Relaxed crystal structures

NpH3 (P63/mmc), relaxed in r2SCAN:
{"group": "P6_3/mmc", "cell": {"a": 3.763, "c": 6.727}, "sites": [["Np", "2c", "1/3", "2/3", 0.25], ["H", "2b", 0, 0, 0.25], ["H", "4f", "1/3", "2/3", 0.5932]]}

KBeH3 (R3m), relaxed in r2SCAN:
{"group": "R3m", "cell": {"a": 5.516, "c": 8.069}, "sites": [["K", "3a", 0, 0, 0], ["Be", "3a", 0, 0, 0.4323], ["H", "9b", 0.1456, -0.1456, 0.4142]]}

KBeH3 (Pm-3m), relaxed in r2SCAN:
{"group": "Pm-3m", "cell": {"a": 3.591}, "sites": [["K", "1a", 0, 0, 0], ["Be", "1b", 0.5, 0.5, 0.5], ["H", "3c", 0, 0.5, 0.5]]}
